Relaxed structures: amorphous In33Zn33Ga20Si14 oxide

A learned potential made each cell by melting and quenching, and DFT then relaxed it at 0 K.

A cell of the glass, with its volume free (Ga8In14O59Si6Zn14), relaxed in r2SCAN+rVV10:
101
Lattice="10.7584 0 0 0 10.7584 0 0 0 10.7584" pbc="T T T"
Ga 7.579 1.411 0.206
O 1.063 10.174 0.173
O 8.926 7.775 0.5
O 8.302 10.466 0.636
O 10.679 5.644 0.789
O 4.577 3.361 0.92
In 4.644 7.641 0.912
O 2.046 1.908 1.016
Zn 9.965 3.759 1.019
In 10.064 9.441 1.288
O 8.592 2.486 1.441
O 7.423 5.139 1.43
In 2.563 4.118 1.556
O 6.44 8.462 1.572
In 4.31 1.487 1.75
O 0.776 8.016 1.838
O 6.38 1.192 1.88
Ga 5.755 4.462 1.918
O 4.491 5.801 1.936
Zn 7.726 6.956 2.03
Si 0.482 6.456 2.087
O 0.517 3.404 2.437
In 7.253 10.114 2.509
O 1.875 5.808 2.621
Zn 1.956 9.35 2.735
O 0.383 10.623 2.735
O 3.681 8.35 2.76
O 3.218 0.311 3.05
Ga 7.738 2.479 3.062
In 1.383 1.628 3.204
O 8.955 9.051 3.208
O 3.052 3.062 3.321
O 10.157 6.228 3.308
O 6.286 3.601 3.508
Zn 3.512 6.56 3.454
Zn 10.617 4.39 3.929
O 8.159 0.939 4.157
O 7.405 6.644 4.204
O 6.21 9.635 4.225
O 8.867 3.573 4.253
Zn 10.016 10.508 4.344
In 4.16 9.804 4.474
In 9.307 7.537 4.661
Zn 7.295 4.742 4.781
Ga 2.833 3.948 4.917
O 2.168 9.38 4.879
O 3.885 5.449 4.983
O 0.291 1.329 5.144
O 1.111 4.437 5.401
Ga 7.011 0.226 5.483
O 5.235 0.855 5.463
In 6.512 7.972 5.603
O 10.51 8.928 5.553
O 3.089 2.337 5.902
In 9.259 2.438 5.947
O 4.579 8.381 6.096
Si 1.267 8.917 6.125
Zn 3.594 6.749 6.323
O 7.836 9.478 6.263
O 9.441 6.284 6.413
Si 4.419 1.666 6.606
O 7.884 4.175 6.744
Zn 0.544 5.712 6.689
O 1.715 7.435 6.713
O 7.695 1.345 6.963
In 1.545 1.462 7.047
O 6.873 6.584 7.158
O 5.246 2.832 7.338
O 1.333 10.02 7.336
Si 8.226 5.666 7.364
O 10.595 2.6 7.49
O 3.77 0.583 7.629
O 3.938 6.119 8.15
Zn 7.998 10.269 8.066
Ga 6.888 2.525 8.359
O 2.433 3.333 8.407
Zn 5.564 7.296 8.527
O 0.825 5.511 8.582
O 6.495 9.173 8.817
O 9.664 0.046 8.879
O 8.68 5.702 8.921
In 4.289 4.156 8.96
In 2.29 7.134 9.046
Ga 10.104 1.923 9.126
Ga 0.489 9.885 9.052
O 1.333 1.048 9.209
In 4.794 10.355 9.179
O 6.247 4.017 9.339
Si 1.403 4.189 9.345
O 0.469 8.07 9.296
O 6.272 1.101 9.576
O 8.414 2.465 9.559
O 3.774 8.418 9.84
Zn 10.005 6.692 9.975
O 0.244 3.329 10.098
Zn 7.296 5.302 10.269
O 6.08 6.835 10.292
O 2.506 4.933 10.37
Zn 7.335 8.572 10.495
O 3.623 0.352 10.708
Si 2.025 0.727 10.678

A cell of the glass, with its volume free (Ga8In14O59Si6Zn14), relaxed in r2SCAN+rVV10:
101
Lattice="10.8836 0 0 0 10.8836 0 0 0 10.8836" pbc="T T T"
O 2.037 3.621 0.316
O 8.534 7.632 0.3
Ga 1.062 2.104 0.413
O 10.139 2.444 0.43
O 2.322 9.048 0.434
O 7.889 3.362 0.742
Ga 8.725 9.357 0.845
Zn 0.985 10.248 0.922
In 5.948 3.902 1.303
O 4.586 10.579 1.27
Si 6.137 0.262 1.362
O 3.601 5.87 1.393
O 6.699 5.924 1.369
O 0.458 6.936 1.503
Si 9.175 2.985 1.667
In 2.503 7.49 1.718
O 7.092 9.854 1.653
O 10.207 9.915 1.707
O 1.57 1.142 1.936
Zn 2.701 4.347 2.106
O 4.246 3.206 2.178
In 3.706 1.26 2.413
O 9.763 4.253 2.453
O 6.092 1.276 2.617
O 9.068 1.821 2.827
Ga 10.604 5.852 2.813
Si 7.218 6.132 2.876
O 8.715 6.682 3.16
Zn 9.57 10.83 3.248
O 1.371 4.918 3.338
O 6.977 4.621 3.477
Zn 6.57 9.242 3.623
O 6.241 7.269 3.656
O 3.105 7.94 3.674
Zn 1 1.726 3.893
O 8.44 9.465 4.053
O 2.858 1.507 4.254
Ga 4.535 7.088 4.428
O 10.866 6.736 4.536
O 0.108 0.131 4.607
Zn 6.141 1.045 4.569
Zn 9.059 2.632 4.625
O 5.286 10.186 4.716
O 4.331 5.346 4.867
Zn 1.59 7.77 4.861
In 9.059 7.679 5.09
O 0.026 2.879 5.176
In 6.147 4.359 5.314
O 7.892 1.244 5.441
In 0.955 4.857 5.364
O 5.335 2.53 5.474
Ga 3.544 2.314 5.729
Zn 8.387 10.257 5.835
O 1.922 9.429 5.854
Si 0.494 10.231 5.979
O 8.058 6.11 6.228
O 10.234 9.109 6.236
O 8.047 3.59 6.271
O 2.572 3.77 6.327
O 4.732 7.682 6.284
In 4.039 9.776 6.368
O 1.921 6.61 6.453
O 7.437 8.596 6.469
O 3.613 0.879 6.893
O 10.36 4.835 6.948
In 3.623 5.497 6.948
Si 8.759 4.877 7.077
Ga 6.465 7.074 7.05
Zn 0.134 2.768 7.17
O 0.583 0.387 7.276
Ga 7.902 1.839 7.286
O 5.681 5.256 7.263
O 8.451 0.045 7.645
In 1.704 7.813 8.167
O 6.384 2.118 8.417
O 9.452 2.291 8.357
O 3.05 9.425 8.358
In 2.381 0.928 8.523
O 1.415 2.843 8.62
O 8.207 4.763 8.604
In 7.587 9.279 8.586
Zn 6.354 4.187 8.819
O 6.942 7.357 8.803
O 5.77 10.343 8.867
In 10.1 0.324 8.994
O 2.695 5.845 8.977
O 0.055 8.348 9.166
Si 5.655 1.013 9.407
Ga 1.572 4.42 9.586
O 4.066 1.113 9.768
Zn 9.315 3.665 9.848
O 10.743 5.053 9.899
O 0.992 0.575 10.146
O 8.709 10.2 10.107
In 4.065 9.553 10.244
O 5.253 4.401 10.276
Zn 4.147 5.964 10.434
In 10.351 6.952 10.54
O 4.88 7.75 10.637
Zn 6.691 7.087 10.717
O 6.44 1.068 10.86

A cell of the glass, with its volume free (Ga9In13O58Si6Zn13), relaxed in r2SCAN+rVV10:
99
Lattice="10.8306 0 0 0 10.8306 0 0 0 10.8306" pbc="T T T"
In 0.71 0.584 0.021
Zn 3.113 8.977 0.111
Ga 2.257 5.644 0.187
O 6.829 6.791 0.284
O 1.936 7.438 0.372
Si 3.855 1.497 0.467
O 4.126 10.697 0.456
O 3.993 5.292 0.731
O 2.287 1.869 0.836
O 7.223 2.063 0.827
In 9.105 2.888 0.867
Zn 7.767 10.779 0.883
O 8.712 9.062 0.962
Ga 10.179 5.806 1.235
O 0.969 4.835 1.299
O 4.737 2.137 1.71
O 5.268 8.178 1.806
O 0.609 10.255 1.789
Si 6.455 7.1 1.86
Ga 1.344 3.109 1.954
O 8.933 4.659 2.01
Si 6.29 1.915 2.135
O 10.659 2.091 2.147
O 10.311 7.302 2.299
Si 9.115 8.356 2.363
O 6.609 0.325 2.556
O 6.136 5.704 2.678
Zn 5.023 9.818 2.72
In 4.245 4.809 2.801
O 7.741 7.529 2.812
Zn 2.032 9.998 3.028
Ga 10.325 0.318 3.063
O 2.633 3.536 3.111
O 6.64 2.99 3.283
O 9.235 9.561 3.443
O 3.628 10.775 3.596
In 7.829 4.914 3.782
O 3.654 6.553 3.829
O 9.059 1.138 4.282
O 0.828 0.15 4.426
O 1.916 8.466 4.465
O 5.712 9.288 4.595
In 7.498 10.517 4.572
O 4.609 3.966 4.797
Zn 5.418 7.416 4.823
O 9.411 5.763 4.964
Si 2.772 7.176 5.009
In 2.805 2.943 5.058
O 0.715 3.352 5.124
Ga 6.077 2.902 5.164
O 6.008 1.038 5.473
O 7.839 3.564 5.513
O 6.71 6.18 5.536
In 4.162 10.53 5.641
In 10.54 1.57 5.679
Ga 1.03 9.583 5.741
O 1.689 6.214 5.824
Ga 10.352 4.51 5.894
In 8.47 7.279 6.099
O 3.907 7.533 6.148
O 8.1 9.283 6.142
O 3.001 1.453 6.363
O 10.684 8.041 6.435
O 2.549 9.705 6.854
O 0.109 10.814 6.926
O 5.844 3.088 7.146
Si 0.779 6.814 7.051
O 9.973 3.062 7.158
Ga 8.068 3.027 7.321
Zn 9.49 9.667 7.313
Ga 5.939 1.261 7.435
In 6.263 5.379 7.454
O 10.672 5.539 7.494
O 7.806 1.235 7.766
O 4.928 10.665 7.766
Zn 2.026 0.452 7.916
Zn 3.394 8.189 7.923
O 7.857 6.989 8.136
O 1.581 7.368 8.315
O 7.729 4.341 8.502
O 4.744 5.501 8.74
In 0.522 3.553 8.869
O 1.102 1.642 9.063
Zn 9.048 5.52 9.13
Zn 8.576 0.337 9.249
O 9.612 9.336 9.161
Zn 4.019 3.877 9.388
O 2.17 4.607 9.473
O 4.381 8.294 9.566
Zn 5.183 10.104 9.591
O 1.719 9.907 9.824
O 4.32 2.105 9.88
In 0.455 8.249 9.938
In 7.996 8.163 9.947
O 7.042 10.091 9.993
O 9.924 4.064 10.231
Zn 4.995 6.577 10.325
O 9.826 6.765 10.424
O 9.462 0.949 10.821

A cell of the glass, with its volume free (Ga8In14O59Si6Zn14), relaxed in r2SCAN+rVV10:
101
Lattice="10.7047 0 0 0 10.7047 0 0 0 10.7047" pbc="T T T"
O 9.94 6.486 0.357
O 2.658 8.287 0.456
O 7.984 9.533 0.523
O 0.221 9.626 0.473
Zn 4.153 1.722 0.584
O 0.985 4.444 0.785
Zn 2.985 4.417 0.841
O 7.329 6.521 1.063
O 5.89 0.902 1.302
O 0.846 1.463 1.319
O 6.774 3.29 1.443
Si 10.693 5.521 1.445
O 3.217 0.195 1.629
In 9.711 0.483 1.624
Ga 5.473 6.696 1.693
Zn 4.003 9.22 1.912
O 3.687 2.988 2.047
O 3.826 5.888 1.997
Zn 0.892 8.501 1.997
O 9.605 4.576 2.238
Si 6.723 1.884 2.325
Zn 7.682 4.8 2.263
In 7.989 8.287 2.315
O 0.714 6.527 2.507
O 5.617 8.394 2.488
Zn 2.321 1.676 2.599
O 8.216 1.429 2.699
O 10.007 9.332 2.856
O 2.598 8.5 3.112
O 6.169 5.589 3.151
In 4.74 4.051 3.537
In 2.572 6.484 3.706
O 7.633 9.705 3.74
O 5.941 2.216 3.75
O 8.538 6.825 3.818
O 10.541 2.18 3.915
Ga 9.792 3.817 3.974
O 2.787 4.488 4.118
O 1.931 0.735 4.279
O 8.007 3.987 4.412
Zn 10.306 6.67 4.473
In 5.982 9.359 4.73
Zn 9.303 9.573 4.689
Ga 7.253 5.846 4.848
In 2.369 9.477 4.889
Si 0.664 1.413 5.055
O 0.112 4.833 5.085
O 1.037 7.676 5.182
In 7.359 2.217 5.442
O 5.449 4.938 5.449
O 6.059 7.389 5.56
O 10.443 0.197 5.656
Zn 1.95 4.173 5.73
O 4.294 9.813 5.655
O 3.425 6.764 5.84
O 7.009 0.271 6.032
Si 4.958 6.32 6.138
O 1.208 2.358 6.262
O 8.806 8.694 6.436
O 8.12 5.835 6.563
O 2.088 9.495 6.921
O 8.913 2.802 6.97
O 6.235 3.007 7.058
Zn 10.366 4.126 7.155
In 1.707 7.292 7.233
Ga 7.736 9.966 7.338
Ga 9.288 7.1 7.361
O 2.767 4.285 7.468
O 0.075 5.959 7.502
In 0.23 10.181 7.547
Zn 7.594 4.308 7.581
O 4.199 1.456 7.752
O 5.227 6.105 7.774
In 4.031 9.979 7.775
In 2.245 2.355 8.236
Si 5.49 2.3 8.306
O 6.24 9.361 8.321
O 0.008 8.285 8.359
O 9.038 10.585 8.531
Ga 4.038 4.891 8.612
O 3.298 7.928 8.575
Zn 9.385 1.87 8.65
O 0.276 3.095 8.834
Zn 6.187 7.467 8.796
O 1.379 0.534 8.885
O 8.183 7.334 9.001
O 6.59 1.478 9.234
O 5.012 3.511 9.306
O 7.948 4.439 9.482
In 9.499 8.839 9.947
O 4.181 10.432 9.864
O 3.172 5.773 10
Si 3.5 7.393 10.109
O 2.602 2.634 10.314
Ga 8.323 5.984 10.293
In 6.233 10.344 10.329
Zn 7.598 2.804 10.463
O 5.117 7.456 10.505
In 2.091 10.462 10.648
O 9.362 1.945 10.657
Ga 0.586 2.748 10.678

A cell of the glass, with its volume free (Ga8In14O57Si5Zn14), relaxed in r2SCAN+rVV10:
98
Lattice="10.6573 0 0 0 10.6573 0 0 0 10.6573" pbc="T T T"
Si 8.275 1.165 0.086
O 3.734 5.57 0.069
Zn 9.927 4.357 0.465
In 10.578 7.345 0.5
Si 7.781 7.942 0.583
O 4.367 0.074 0.723
O 6.872 1.704 0.701
Zn 2.104 3.702 0.685
Ga 7.034 3.557 0.944
O 6.875 9.225 1.067
Zn 4.816 1.923 1.171
In 0.461 0.388 1.39
O 9.019 0.433 1.354
O 0.599 5.664 1.574
O 0.557 8.953 1.619
Zn 4.541 5.099 1.742
O 8.606 7.241 1.82
O 8.502 4.219 1.917
O 0.767 2.619 1.993
O 3.497 8.052 2
O 5.611 3.545 2.116
O 2.736 4.55 2.558
O 5.796 6.336 2.579
In 3.621 10.147 2.576
Zn 7.518 10.343 2.56
O 1.752 0.317 2.993
Si 1.45 5.523 2.961
O 4.146 1.518 3.058
Zn 9.973 3.329 3.062
In 7.68 5.806 3.179
Ga 4.624 7.461 3.356
In 2.315 2.446 3.542
Zn 1.041 8.872 3.464
O 7.21 1.198 3.768
O 1.673 6.901 3.808
O 5.048 9.2 3.814
O 0.519 4.684 4.018
In 5.622 2.53 4.151
O 7.698 9.249 4.388
O 10.198 8.295 4.65
O 9.277 3.018 4.771
O 6.526 4.357 4.802
O 8.486 6.169 5.019
O 4.085 6.718 4.98
O 3.823 3.395 5.06
O 2.111 9.411 5.089
Ga 8.343 1.512 5.212
O 9.634 0.13 5.314
Si 9.084 9.242 5.276
Ga 6.071 9.599 5.267
In 10.566 6.286 5.357
O 1.555 2.179 5.454
Ga 2.629 7.717 5.639
O 5.483 0.521 5.926
In 4.932 5.004 6.005
Zn 0.02 3.147 6.175
Zn 8.076 4.22 6.223
In 1.059 0.289 6.307
Zn 7.638 7.083 6.551
O 6.003 8.22 6.632
O 7.644 2.29 6.708
Ga 3.062 2.785 6.73
O 1.384 6.894 6.754
O 8.605 8.772 6.779
O 10.142 4.839 6.879
Zn 4.159 10.463 7.144
O 3.543 8.563 7.186
O 4.906 3.265 7.446
O 2.738 1.071 7.515
O 10.496 1.742 7.542
O 7.326 5.52 7.54
Zn 6.146 1.699 7.668
O 0.399 9.577 7.691
O 2.502 4.19 7.804
O 4.619 6.16 7.755
Si 4.878 7.765 7.768
Zn 1.699 8.392 8.347
In 0.838 5.362 8.407
In 9.276 9.704 8.557
O 5.125 0.487 8.767
Ga 0.103 2.227 9.25
In 4.358 4.336 9.161
Ga 7.665 5.58 9.344
O 5.099 8.276 9.275
O 7.917 0.26 9.44
In 3.107 0.689 9.692
O 1.409 6.941 9.674
O 9.48 5.694 9.782
O 2.581 9.333 9.798
O 0.78 3.828 9.925
O 6.534 4.198 9.963
O 1.029 0.93 10.153
O 9.021 8.474 10.226
Zn 5.796 9.958 10.175
O 9.171 2.457 10.295
O 6.924 6.87 10.42
O 3.586 2.721 10.484
In 3.409 7.639 10.601

A cell of the glass, with its volume free (Ga9In13O58Si6Zn13), relaxed in r2SCAN+rVV10:
99
Lattice="10.8259 0 0 0 10.8259 0 0 0 10.8259" pbc="T T T"
In 6.35 0.473 0.099
O 2.465 0.405 0.221
O 6.723 6.769 0.221
O 7.417 9.433 0.39
O 5.211 4.638 0.57
Zn 0.626 0.283 0.719
In 9.108 2.714 0.713
O 2.557 3.342 1.031
Si 1.305 4.369 1.036
O 9.814 6.587 1
O 10.304 9.64 1.058
O 5.083 1.707 1.341
O 4.627 9.193 1.436
O 7.885 1.115 1.465
O 8.03 4.267 1.609
Zn 6.272 8.131 1.562
Ga 8.685 10.179 1.561
O 10.714 3.811 1.731
In 0.584 7.955 1.659
O 1.626 5.736 1.845
Ga 6.436 5.248 1.968
In 3.05 1.548 2.172
Ga 9.492 5.243 2.163
Zn 4.047 4.297 2.256
O 1.027 1.019 2.552
Zn 6.446 2.129 2.746
O 4.71 6.175 2.711
O 2.418 8.497 2.832
Si 3.882 9.338 2.93
O 7.133 6.85 2.955
Zn 2.891 6.554 3.066
O 7.992 9.606 3.217
O 5.851 3.866 3.274
O 3.678 0.031 3.35
O 10.557 8.106 3.512
O 3.167 3.285 3.684
O 9.65 0.679 3.804
O 9.49 5.604 3.938
Si 0.448 0.786 4.043
O 4.778 8.581 4.028
Ga 5.68 7.014 4.248
O 7.083 1.102 4.326
Si 8.266 10.811 4.296
In 8.754 7.669 4.373
O 2.001 6.205 4.744
O 8.427 3.385 4.833
In 1.589 3.995 4.901
O 0.829 2.026 5.033
In 1.219 8.303 4.962
O 0.979 10.383 4.969
Zn 4.657 3.794 5.06
Si 9.271 4.662 5.282
O 7.014 7.786 5.529
O 5.166 5.787 5.607
Ga 7.304 2.329 5.76
O 8.351 10.212 5.777
O 10.71 4.456 5.977
O 10.228 8.072 6.209
O 5.585 2.549 6.293
O 8.55 5.652 6.339
O 3.025 4.111 6.414
O 2.813 8.291 6.368
In 3.243 6.24 6.525
Zn 1.374 0.888 6.591
Zn 6.736 5.96 6.86
O 5.377 10.116 6.919
Ga 6.74 8.913 7.021
Ga 9.612 9.616 7.039
Zn 10.301 6.329 7.226
Ga 3.696 9.491 7.446
O 8.118 2.363 7.483
O 10.643 0.143 7.604
O 2.967 0.389 7.563
In 4.927 1.327 7.845
O 1.299 6.069 7.866
O 1.154 2.397 8.219
O 6.351 7.389 8.222
O 8.175 9.343 8.188
In 2.241 4.162 8.441
O 6.648 4.591 8.389
In 10.03 1.886 8.545
O 3.693 5.774 8.691
Si 7.499 3.277 8.757
O 9.444 6.696 8.976
O 3.742 2.716 9.072
Zn 2.318 7.244 9.105
O 3.54 8.655 9.071
Zn 2.378 1.274 9.341
O 4.979 0.071 9.546
O 6.555 2.254 9.613
O 8.901 3.524 9.562
In 5.467 5.903 9.651
In 7.922 7.895 9.7
Ga 10.716 6.287 10.178
O 0.919 4.696 10.291
O 10.203 1.329 10.536
O 1.118 7.641 10.513
Zn 4.794 2.94 10.626
Zn 3.713 9.772 10.586
